Relaxed structures: F-43m BeS(111)A on P63/mmc Al5C3N(0001)

4 cells of BeS(111)A on 4 of Al5C3N(0001), with [10-1] along [11-20]; the film is strained by −3.4% and −3.4% in the plane and +1.4% along its normal. The learned potential PET-MAD placed the film on the substrate, for up to three pairs of terminations. DFT then relaxed up to 6 Å on each side of the interface, with the rest of the substrate held and the rest of the film rigid, and the same atoms of each slab alone.

The interface (40 Al, 32 Be, 24 C, 8 N and 32 S atoms), relaxed in r2SCAN+rVV10:
136
Lattice="6.6445 0 0 -3.3223 5.7543 0 0 0 56" pbc="T T F"
N -1.659 2.874 7.013
N 1.663 2.874 7.013
N -3.32 5.751 7.013
N 0.002 5.751 7.013
Al 1.663 0.956 7.152
Al 4.985 0.956 7.152
Al 0.001 3.833 7.152
Al 3.324 3.833 7.152
Al 1.662 2.873 9.043
Al 4.985 2.873 9.043
Al 0.001 5.75 9.043
Al 3.324 5.75 9.043
C 1.663 0.955 9.363
C 4.985 0.955 9.363
C 0.002 3.832 9.363
C 3.324 3.832 9.363
Al 1.661 0.959 11.275
Al 4.984 0.959 11.275
Al 0 3.836 11.275
Al 3.322 3.836 11.275
C 0 0 12.265
C 3.322 0 12.265
C -1.661 2.877 12.265
C 1.661 2.877 12.265
Al 0 1.918 13.257
Al 3.322 1.918 13.257
Al -1.661 4.795 13.257
Al 1.661 4.795 13.257
C 0 1.918 15.172
C 3.322 1.918 15.172
C -1.661 4.795 15.172
C 1.661 4.795 15.172
Al 0 0 15.464
Al 3.322 0 15.464
Al -1.661 2.877 15.464
Al 1.661 2.877 15.464
N 0 0 17.454
N 3.322 0 17.454
Al 0 1.918 17.454
Al 3.322 1.918 17.454
N -1.661 2.877 17.454
N 1.661 2.877 17.454
Al -1.661 4.795 17.454
Al 1.661 4.795 17.454
Al 0 0 19.445
Al 3.322 0 19.445
Al -1.661 2.877 19.445
Al 1.661 2.877 19.445
C 0 1.918 19.737
C 3.322 1.918 19.737
C -1.661 4.795 19.737
C 1.661 4.795 19.737
Al 1.661 4.796 21.639
Al -0.024 1.932 21.657
Al 3.345 1.932 21.657
Al -1.662 4.769 21.657
C 1.66 2.902 22.629
C 0.021 5.742 22.629
C 3.3 5.742 22.629
C -1.662 2.878 22.701
Al 1.661 0.96 23.53
Al 4.983 0.925 23.679
Al 0.029 3.854 23.679
Al 3.292 3.854 23.679
C 1.66 0.96 25.374
C 4.982 0.942 25.621
C 0.014 3.845 25.621
C 3.306 3.845 25.621
Al 4.982 2.878 25.802
Al 0.085 0.05 25.887
Al 3.235 0.05 25.887
Al 1.66 2.779 25.887
Be 4.982 0.9 27.517
Be 0.05 3.867 27.517
Be 3.269 3.867 27.517
S 3.283 0.023 28.25
S 1.66 2.833 28.25
S 0.037 0.023 28.25
S 4.982 2.878 28.273
Be 1.66 2.882 30.335
Be 0.002 5.753 30.335
Be 3.317 5.753 30.335
Be 4.982 2.878 30.397
S 0.003 1.916 31.086
S 3.316 1.916 31.086
S -1.663 4.801 31.086
S 1.66 4.796 31.087
Be -0.001 1.919 33.184
Be 3.321 1.919 33.184
Be -1.662 4.796 33.184
Be 1.66 4.796 33.184
S 1.659 0.961 33.927
S 4.982 0.961 33.927
S -0.002 3.838 33.927
S 3.321 3.838 33.927
Be 1.66 0.96 36.033
Be 4.982 0.96 36.033
Be -0.001 3.837 36.033
Be 3.321 3.837 36.033
S 3.321 0.002 36.776
S 6.643 0.002 36.776
S 1.659 2.879 36.776
S 4.982 2.879 36.776
Be 3.321 0.001 38.882
Be 6.643 0.001 38.882
Be 1.66 2.878 38.882
Be 4.982 2.878 38.882
S -0.002 1.92 39.625
S 3.321 1.92 39.625
S -1.663 4.797 39.625
S 1.659 4.797 39.625
Be -0.001 1.919 41.731
Be 3.321 1.919 41.731
Be -1.662 4.796 41.731
Be 1.66 4.796 41.731
S 1.659 0.961 42.474
S 4.982 0.961 42.474
S -0.002 3.838 42.474
S 3.321 3.838 42.474
Be 4.982 0.904 44.56
Be 1.659 0.957 44.606
Be 0.045 3.861 44.56
Be 3.273 3.862 44.56
S 4.981 2.877 45.108
S 1.659 2.877 45.377
S -0.001 5.753 45.377
S 3.319 5.753 45.378
Be 4.981 2.875 47.051
Be 1.66 2.979 47.536
Be 0.091 5.698 47.537
Be 3.228 5.699 47.537
S -0.069 1.954 48.188
S 3.389 1.954 48.191
S -1.663 4.716 48.193
S 1.659 4.791 48.393
Be -1.661 2.876 49.041

The strained slab of F-43m BeS(111)A alone (32 Be and 32 S atoms), relaxed in r2SCAN+rVV10:
64
Lattice="6.6445 0 0 -3.3223 5.7543 0 0 0 34.56" pbc="T T F"
Be 4.98 0.856 6.784
Be 0.088 3.891 6.784
Be 3.229 3.891 6.784
S 0.101 0.062 6.903
S 3.215 0.062 6.903
S 1.658 2.76 6.903
S 4.981 2.879 6.935
Be 0.003 0.004 9.009
Be 3.314 0.004 9.009
Be 1.659 2.871 9.009
Be 4.981 2.877 9.108
S 0.004 1.915 9.791
S 3.314 1.914 9.791
S -1.663 4.803 9.791
S 1.659 4.795 9.782
Be -0.002 1.916 11.885
Be 3.321 1.916 11.885
Be -1.663 4.793 11.885
Be 1.659 4.793 11.885
S 1.659 0.958 12.628
S 4.981 0.958 12.628
S -0.002 3.835 12.628
S 3.32 3.835 12.628
Be 1.659 0.957 14.734
Be 4.982 0.957 14.734
Be -0.002 3.834 14.734
Be 3.321 3.834 14.734
S 1.659 2.876 15.477
S 4.981 2.876 15.477
S -0.002 5.753 15.477
S 3.32 5.753 15.477
Be 1.659 2.875 17.583
Be 4.982 2.875 17.583
Be -0.002 5.752 17.583
Be 3.321 5.752 17.583
S -0.002 1.917 18.326
S 3.32 1.917 18.326
S -1.663 4.794 18.326
S 1.659 4.794 18.326
Be -0.002 1.916 20.432
Be 3.321 1.916 20.432
Be -1.663 4.793 20.432
Be 1.659 4.793 20.432
S 1.659 0.958 21.175
S 4.981 0.958 21.175
S -0.002 3.835 21.175
S 3.32 3.835 21.175
Be 4.981 0.901 23.261
Be 1.659 0.954 23.307
Be 0.044 3.858 23.261
Be 3.273 3.859 23.261
S 4.981 2.874 23.809
S 1.659 2.874 24.078
S -0.001 5.749 24.078
S 3.318 5.75 24.079
Be 4.981 2.872 25.752
Be 1.66 2.976 26.236
Be 0.09 5.695 26.238
Be 3.227 5.696 26.238
S -0.069 1.951 26.889
S 3.388 1.951 26.892
S -1.664 4.713 26.894
S 1.658 4.788 27.094
Be 4.983 2.873 27.741

The interface (40 Al, 32 Be, 24 C, 8 N and 32 S atoms), relaxed in r2SCAN+rVV10:
136
Lattice="6.6445 0 0 -3.3223 5.7543 0 0 0 56" pbc="T T F"
Al 1.66 2.876 7.004
Al 4.983 2.876 7.004
Al -0.001 5.753 7.004
Al 3.322 5.753 7.004
C 0 1.917 7.247
C 3.322 1.917 7.247
C -1.662 4.794 7.247
C 1.661 4.794 7.247
Al 0.003 1.916 9.189
Al 3.326 1.916 9.189
Al -1.658 4.793 9.189
Al 1.665 4.793 9.189
C -1.66 2.875 10.195
C 1.662 2.875 10.195
C -3.322 5.753 10.195
C 0.001 5.753 10.195
Al 1.661 0.958 11.18
Al 4.984 0.958 11.18
Al 0 3.835 11.18
Al 3.323 3.835 11.18
C 1.661 0.959 13.094
C 4.983 0.959 13.094
C 0 3.836 13.094
C 3.322 3.836 13.094
Al 0 0 13.386
Al 3.322 0 13.386
Al -1.661 2.877 13.386
Al 1.661 2.877 13.386
N 0 0 15.376
N 3.322 0 15.376
Al 1.661 0.959 15.376
Al 4.983 0.959 15.376
N -1.661 2.877 15.376
N 1.661 2.877 15.376
Al 0 3.836 15.376
Al 3.322 3.836 15.376
Al 0 0 17.366
Al 3.322 0 17.366
Al -1.661 2.877 17.366
Al 1.661 2.877 17.366
C 1.661 0.959 17.659
C 4.983 0.959 17.659
C 0 3.836 17.659
C 3.322 3.836 17.659
Al 1.661 0.959 19.574
Al 4.983 0.959 19.574
Al 0 3.836 19.574
Al 3.322 3.836 19.574
C 0 0 20.566
C 3.322 0 20.566
C -1.661 2.877 20.566
C 1.661 2.877 20.566
Al 0 1.918 21.578
Al 3.322 1.926 21.555
Al -1.667 4.792 21.555
Al 1.668 4.792 21.555
C 0.001 1.919 23.514
C 3.323 1.929 23.46
C -1.669 4.792 23.46
C 1.67 4.792 23.46
Al 3.323 0.001 23.746
Al 1.686 2.892 23.784
Al 4.959 2.892 23.784
Al 3.323 5.727 23.784
N 3.323 0.001 25.645
Al 0.001 1.919 25.63
N 0.001 0.003 25.833
Al 3.323 1.851 25.774
N -1.659 2.877 25.834
N 1.66 2.877 25.834
Al -1.602 4.83 25.772
Al 1.603 4.83 25.773
Be 1.704 2.903 27.604
Be 4.942 2.903 27.604
Be 3.323 5.707 27.604
S 3.323 1.86 28.235
S -1.608 4.827 28.236
S 1.611 4.827 28.236
S 0.001 1.919 28.3
Be 3.323 1.92 30.328
Be -1.662 4.794 30.328
Be 1.664 4.794 30.329
Be 0.001 1.918 30.408
S 1.669 0.955 31.085
S 4.978 0.955 31.085
S 0.001 3.844 31.085
S 3.323 3.836 31.078
Be 1.662 0.959 33.181
Be 4.985 0.959 33.181
Be 0.001 3.836 33.181
Be 3.323 3.836 33.181
S 0.001 0.001 33.924
S 3.323 0.001 33.924
S -1.66 2.878 33.924
S 1.662 2.878 33.924
Be 0.001 0 36.03
Be 3.323 0 36.03
Be -1.66 2.877 36.03
Be 1.662 2.877 36.03
S 0.001 1.919 36.773
S 3.323 1.919 36.773
S -1.66 4.796 36.773
S 1.662 4.796 36.773
Be 0.001 1.918 38.879
Be 3.323 1.918 38.879
Be -1.66 4.795 38.879
Be 1.662 4.795 38.879
S 1.662 0.96 39.623
S 4.984 0.96 39.623
S 0.001 3.837 39.623
S 3.323 3.837 39.623
Be 1.662 0.959 41.729
Be 4.985 0.959 41.729
Be 0.001 3.836 41.729
Be 3.323 3.836 41.729
S 0.001 0.001 42.472
S 3.323 0.001 42.472
S -1.66 2.878 42.472
S 1.662 2.878 42.472
Be 1.708 2.902 44.557
Be 4.937 2.903 44.557
Be 3.323 5.698 44.557
Be 0 5.752 44.604
S 0 1.917 45.105
S 3.323 1.918 45.375
S -1.662 4.793 45.376
S 1.663 4.793 45.375
Be 0 1.915 47.049
Be 3.324 2.019 47.533
Be -1.753 4.739 47.535
Be 1.754 4.738 47.534
S 1.595 0.995 48.186
S 5.052 0.994 48.189
S 0 3.756 48.19
S 3.322 3.831 48.391
Be 0.003 1.916 49.038
